Relaxed structures from a DFT study of CF2 adsorbed on Si0.5Ge0.5(100)-(2×1), with one Cl on each dimer atom

They can include metastable forms and reference structures, such as a clean host or a free molecule. Learned potentials proposed many of the starting structures, and made any amorphous part.

A slab (CCl8F2Ge28H16Si28), relaxed in r2SCAN+rVV10 with the first 32 atoms held:
83
Lattice="11.0667 0 0 0 11.0667 0 0 0 28" pbc="T T F"
H 3.596 0.844 5.008
H 9.13 0.837 5.006
H 4.705 1.918 5.013
H 10.255 1.961 5.027
H 0.814 3.579 5.035
H 6.37 3.603 5.013
H 1.926 4.693 5.019
H 7.489 4.716 5.039
H 9.122 6.337 5.039
H 3.593 6.367 5
H 4.722 7.495 5.027
H 10.248 7.492 5.04
H 0.82 9.111 5.042
H 6.348 9.117 5.04
H 1.931 10.231 5.012
H 7.464 10.232 5.009
Ge 2.767 0 5.954
Ge 8.3 0 5.954
Si 0 2.767 5.954
Ge 5.533 2.767 5.954
Ge 2.767 5.533 5.954
Si 8.3 5.533 5.954
Si 0 8.3 5.954
Si 5.533 8.3 5.954
Si 1.383 1.383 7.337
Ge 6.917 1.383 7.337
Si 4.15 4.15 7.337
Ge 9.683 4.15 7.337
Si 1.383 6.917 7.337
Si 6.917 6.917 7.337
Ge 4.15 9.683 7.337
Ge 9.683 9.683 7.337
Si 2.732 2.8 8.668
Si 0.041 5.517 8.694
Ge 5.532 5.538 8.717
Ge 2.749 8.285 8.738
Si 8.263 8.293 8.68
Si 5.541 11.055 8.707
Ge 0.004 0.041 8.761
Ge 8.335 2.739 8.777
Ge 4.117 1.383 10.006
Si 6.939 4.164 10.048
Ge 9.663 6.897 10.004
Si 1.363 4.126 10.098
Si 1.4 9.702 10.074
Ge 6.902 9.664 10.129
Si 9.715 1.398 10.219
Ge 4.157 6.927 10.212
Ge 5.555 2.787 11.374
Si 8.271 5.526 11.377
Ge 11.057 8.321 11.391
Si 2.767 11.057 11.399
Si 0.049 2.77 11.551
Ge 2.705 5.489 11.572
Si 5.538 8.33 11.611
Ge 8.332 11.036 11.592
Si 1.428 1.306 12.841
Ge 9.682 4.239 12.839
Si 6.978 6.877 12.808
Ge 6.824 1.377 12.898
Ge 4.189 4.091 12.896
Ge 1.298 6.955 12.946
Si 9.763 9.633 12.911
Si 4.108 9.767 12.872
Si 5.01 0.453 14.148
Ge 3.263 2.193 14.127
Si 5.697 5.438 14.137
Ge 8.804 7.784 14.103
Ge 2.238 8.888 14.103
Si 0.484 10.602 14.083
Ge 8.071 3.007 14.179
Si 10.542 6.036 14.17
C 6.831 4.27 15.152
Cl 4.679 6.531 15.525
Cl 9.025 2.09 15.868
F 6.038 3.484 15.962
F 7.615 5.028 15.991
Cl 2.686 2.73 16.135
Cl 11.002 5.516 16.088
Cl 8.211 8.341 16.103
Cl 0.175 10.939 16.071
Cl 5.512 11.017 16.062
Cl 2.527 8.638 16.234

A slab (CCl8F2Ge28H16Si28), relaxed in r2SCAN+rVV10 with the first 32 atoms held:
83
Lattice="11.0667 0 0 0 11.0667 0 0 0 28" pbc="T T F"
H 3.596 0.844 5.008
H 9.13 0.837 5.006
H 4.705 1.918 5.013
H 10.255 1.961 5.027
H 0.814 3.579 5.035
H 6.37 3.603 5.013
H 1.926 4.693 5.019
H 7.489 4.716 5.039
H 9.122 6.337 5.039
H 3.593 6.367 5
H 4.722 7.495 5.027
H 10.248 7.492 5.04
H 0.82 9.111 5.042
H 6.348 9.117 5.04
H 1.931 10.231 5.012
H 7.464 10.232 5.009
Ge 2.767 0 5.954
Ge 8.3 0 5.954
Si 0 2.767 5.954
Ge 5.533 2.767 5.954
Ge 2.767 5.533 5.954
Si 8.3 5.533 5.954
Si 0 8.3 5.954
Si 5.533 8.3 5.954
Si 1.383 1.383 7.337
Ge 6.917 1.383 7.337
Si 4.15 4.15 7.337
Ge 9.683 4.15 7.337
Si 1.383 6.917 7.337
Si 6.917 6.917 7.337
Ge 4.15 9.683 7.337
Ge 9.683 9.683 7.337
Si 2.725 2.804 8.667
Si 0.047 5.514 8.697
Ge 5.537 5.533 8.717
Ge 2.753 8.28 8.735
Si 8.259 8.301 8.682
Si 5.546 11.048 8.709
Ge 0.001 0.044 8.756
Ge 8.331 2.743 8.779
Ge 4.114 1.383 9.986
Ge 9.66 6.897 9.987
Si 1.366 4.126 10.12
Si 6.937 4.163 10.06
Si 1.399 9.702 10.059
Si 9.715 1.401 10.215
Ge 4.163 6.923 10.208
Ge 6.905 9.665 10.156
Ge 5.537 2.774 11.366
Si 8.28 5.54 11.374
Ge 11.053 8.322 11.365
Si 2.768 11.056 11.375
Si 0.034 2.767 11.565
Ge 2.729 5.491 11.589
Si 5.538 8.306 11.628
Ge 8.338 11.06 11.612
Si 1.434 1.297 12.824
Si 6.971 6.847 12.845
Si 4.106 9.769 12.844
Ge 6.835 1.417 12.924
Ge 4.219 4.099 12.932
Ge 9.654 4.23 12.862
Ge 1.294 6.963 12.916
Si 9.772 9.627 12.895
Si 5.017 0.447 14.125
Ge 3.271 2.182 14.111
Ge 7.761 3.326 14.13
Si 6.038 5.096 14.121
Si 10.547 6.038 14.148
Ge 8.81 7.782 14.093
Ge 2.248 8.88 14.085
Si 0.48 10.608 14.078
Cl 11.052 0.064 15.995
Cl 5.554 5.628 16.037
Cl 5.506 10.992 16.041
Cl 2.72 2.684 16.141
Cl 11.014 5.539 16.075
Cl 8.226 8.313 16.102
Cl 2.748 8.387 16.137
Cl 8.27 2.843 16.175
C 5.304 8.487 18.489
F 4.672 7.369 18.728
F 4.528 9.413 18.979

A slab (CCl8F2Ge28H16Si28), relaxed in r2SCAN+rVV10 with the first 32 atoms held:
83
Lattice="11.0667 0 0 0 11.0667 0 0 0 28" pbc="T T F"
H 3.596 0.844 5.008
H 9.13 0.837 5.006
H 4.705 1.918 5.013
H 10.255 1.961 5.027
H 0.814 3.579 5.035
H 6.37 3.603 5.013
H 1.926 4.693 5.019
H 7.489 4.716 5.039
H 9.122 6.337 5.039
H 3.593 6.367 5
H 4.722 7.495 5.027
H 10.248 7.492 5.04
H 0.82 9.111 5.042
H 6.348 9.117 5.04
H 1.931 10.231 5.012
H 7.464 10.232 5.009
Ge 2.767 0 5.954
Ge 8.3 0 5.954
Si 0 2.767 5.954
Ge 5.533 2.767 5.954
Ge 2.767 5.533 5.954
Si 8.3 5.533 5.954
Si 0 8.3 5.954
Si 5.533 8.3 5.954
Si 1.383 1.383 7.337
Ge 6.917 1.383 7.337
Si 4.15 4.15 7.337
Ge 9.683 4.15 7.337
Si 1.383 6.917 7.337
Si 6.917 6.917 7.337
Ge 4.15 9.683 7.337
Ge 9.683 9.683 7.337
Ge 0.015 0.032 8.741
Si 2.737 2.801 8.676
Si 0.042 5.529 8.707
Ge 5.541 5.524 8.729
Si 8.261 8.291 8.676
Si 5.54 11.046 8.7
Ge 8.325 2.751 8.76
Ge 2.736 8.291 8.753
Ge 4.132 1.372 10.009
Ge 9.662 6.926 10.019
Si 1.369 4.129 10.111
Si 6.943 4.136 10.083
Si 1.357 9.696 10.102
Ge 6.894 9.655 10.127
Si 9.722 1.406 10.152
Ge 4.189 6.951 10.206
Ge 5.606 2.694 11.427
Si 8.283 5.534 11.372
Si 2.758 11.055 11.378
Si 0.02 2.751 11.527
Ge 2.751 5.51 11.543
Ge 10.934 8.418 11.475
Ge 8.356 11.054 11.507
Si 5.556 8.329 11.664
Si 1.396 1.294 12.799
Ge 9.652 4.194 12.833
Ge 4.237 4.105 12.889
Si 6.998 6.834 12.867
Ge 1.299 6.981 12.859
Si 4.088 9.795 12.875
Ge 6.932 1.278 13.154
Si 9.545 9.785 13.201
Ge 3.181 2.273 14.07
Si 6.029 5.09 14.122
Si 10.661 5.934 14.108
Ge 2.226 8.868 14.084
Si 0.484 10.629 14.129
Si 4.868 0.529 14.19
Ge 7.775 3.344 14.171
Ge 8.906 7.61 14.159
F 6.974 9.695 14.515
C 7.998 10.584 14.461
F 8.256 10.915 15.696
Cl 0.129 5.403 16.002
Cl 5.489 5.612 16.023
Cl 0.269 0.137 16.088
Cl 2.653 2.866 16.078
Cl 2.728 8.338 16.12
Cl 5.06 0.161 16.199
Cl 8.329 3.036 16.24
Cl 8.47 7.775 16.282

A slab (CCl8F2Ge28H16Si28), relaxed in r2SCAN+rVV10 with the first 32 atoms held:
83
Lattice="11.0667 0 0 0 11.0667 0 0 0 28" pbc="T T F"
H 3.596 0.844 5.008
H 9.13 0.837 5.006
H 4.705 1.918 5.013
H 10.255 1.961 5.027
H 0.814 3.579 5.035
H 6.37 3.603 5.013
H 1.926 4.693 5.019
H 7.489 4.716 5.039
H 9.122 6.337 5.039
H 3.593 6.367 5
H 4.722 7.495 5.027
H 10.248 7.492 5.04
H 0.82 9.111 5.042
H 6.348 9.117 5.04
H 1.931 10.231 5.012
H 7.464 10.232 5.009
Ge 2.767 0 5.954
Ge 8.3 0 5.954
Si 0 2.767 5.954
Ge 5.533 2.767 5.954
Ge 2.767 5.533 5.954
Si 8.3 5.533 5.954
Si 0 8.3 5.954
Si 5.533 8.3 5.954
Si 1.383 1.383 7.337
Ge 6.917 1.383 7.337
Si 4.15 4.15 7.337
Ge 9.683 4.15 7.337
Si 1.383 6.917 7.337
Si 6.917 6.917 7.337
Ge 4.15 9.683 7.337
Ge 9.683 9.683 7.337
Si 2.725 2.804 8.668
Si 0.046 5.514 8.697
Ge 5.537 5.533 8.717
Ge 2.753 8.28 8.735
Si 8.258 8.301 8.682
Si 5.546 11.048 8.71
Ge 0.001 0.044 8.756
Ge 8.331 2.743 8.78
Ge 4.114 1.382 9.986
Ge 9.659 6.897 9.986
Si 1.366 4.126 10.12
Si 6.937 4.163 10.062
Si 1.399 9.701 10.059
Si 9.714 1.4 10.215
Ge 4.164 6.923 10.208
Ge 6.904 9.665 10.156
Ge 5.537 2.773 11.367
Si 8.28 5.54 11.375
Ge 11.053 8.322 11.364
Si 2.769 11.055 11.375
Si 0.034 2.766 11.565
Ge 2.728 5.492 11.588
Si 5.538 8.307 11.629
Ge 8.338 11.06 11.613
Si 1.433 1.295 12.822
Si 6.97 6.847 12.847
Si 4.103 9.767 12.846
Ge 6.834 1.416 12.927
Ge 4.22 4.101 12.931
Ge 9.654 4.229 12.862
Ge 1.296 6.967 12.915
Si 9.774 9.628 12.895
Si 5.015 0.444 14.126
Ge 3.271 2.182 14.104
Ge 7.761 3.327 14.132
Si 6.038 5.096 14.123
Si 10.553 6.036 14.146
Ge 8.815 7.779 14.089
Ge 2.25 8.877 14.096
Si 0.482 10.606 14.08
Cl 11.049 0.068 15.995
Cl 5.543 5.627 16.035
Cl 5.491 11.001 16.048
Cl 2.71 2.674 16.14
Cl 11.021 5.54 16.073
Cl 8.259 8.313 16.11
Cl 2.753 8.366 16.131
Cl 8.27 2.847 16.178
C 2.918 5.261 18.394
F 1.803 4.668 18.727
F 3.854 4.493 18.877

A slab (CCl8F2Ge28H16Si28), relaxed in r2SCAN+rVV10 with the first 32 atoms held:
83
Lattice="11.0667 0 0 0 11.0667 0 0 0 28" pbc="T T F"
H 3.596 0.844 5.008
H 9.13 0.837 5.006
H 4.705 1.918 5.013
H 10.255 1.961 5.027
H 0.814 3.579 5.035
H 6.37 3.603 5.013
H 1.926 4.693 5.019
H 7.489 4.716 5.039
H 9.122 6.337 5.039
H 3.593 6.367 5
H 4.722 7.495 5.027
H 10.248 7.492 5.04
H 0.82 9.111 5.042
H 6.348 9.117 5.04
H 1.931 10.231 5.012
H 7.464 10.232 5.009
Ge 2.767 0 5.954
Ge 8.3 0 5.954
Si 0 2.767 5.954
Ge 5.533 2.767 5.954
Ge 2.767 5.533 5.954
Si 8.3 5.533 5.954
Si 0 8.3 5.954
Si 5.533 8.3 5.954
Si 1.383 1.383 7.337
Ge 6.917 1.383 7.337
Si 4.15 4.15 7.337
Ge 9.683 4.15 7.337
Si 1.383 6.917 7.337
Si 6.917 6.917 7.337
Ge 4.15 9.683 7.337
Ge 9.683 9.683 7.337
Si 2.727 2.804 8.67
Si 0.051 5.512 8.695
Ge 5.538 5.529 8.718
Ge 2.754 8.277 8.734
Si 8.257 8.305 8.68
Si 5.545 11.051 8.71
Ge 11.064 0.046 8.754
Ge 8.329 2.744 8.782
Ge 4.119 1.387 9.995
Ge 9.663 6.898 9.975
Si 1.396 9.7 10.048
Si 1.368 4.125 10.123
Si 6.933 4.16 10.069
Si 9.712 1.401 10.218
Ge 4.165 6.916 10.209
Ge 6.904 9.671 10.156
Ge 5.537 2.775 11.394
Si 8.289 5.544 11.361
Ge 11.053 8.321 11.354
Si 2.761 11.053 11.362
Ge 8.332 0.001 11.621
Si 0.034 2.766 11.566
Ge 2.735 5.484 11.597
Si 5.538 8.307 11.622
Si 1.438 1.292 12.818
Si 6.978 6.848 12.828
Si 4.095 9.768 12.827
Ge 9.649 4.231 12.855
Ge 1.295 6.965 12.904
Si 9.772 9.626 12.883
Ge 6.835 1.42 12.961
Ge 4.216 4.095 12.968
Si 5.012 0.419 14.134
Ge 3.26 2.166 14.136
Si 6.04 5.123 14.129
Si 10.554 6.038 14.135
Ge 8.819 7.778 14.08
Ge 2.244 8.878 14.082
Si 0.478 10.603 14.068
Ge 7.769 3.343 14.158
Cl 11.03 0.029 15.988
Cl 5.544 5.852 15.975
Cl 5.516 10.779 15.985
Cl 2.517 2.65 16.115
Cl 11.034 5.57 16.067
Cl 8.31 8.308 16.115
Cl 2.712 8.394 16.138
Cl 8.464 2.886 16.159
C 5.469 2.791 17.374
F 5.923 1.875 18.184
F 4.991 3.712 18.165
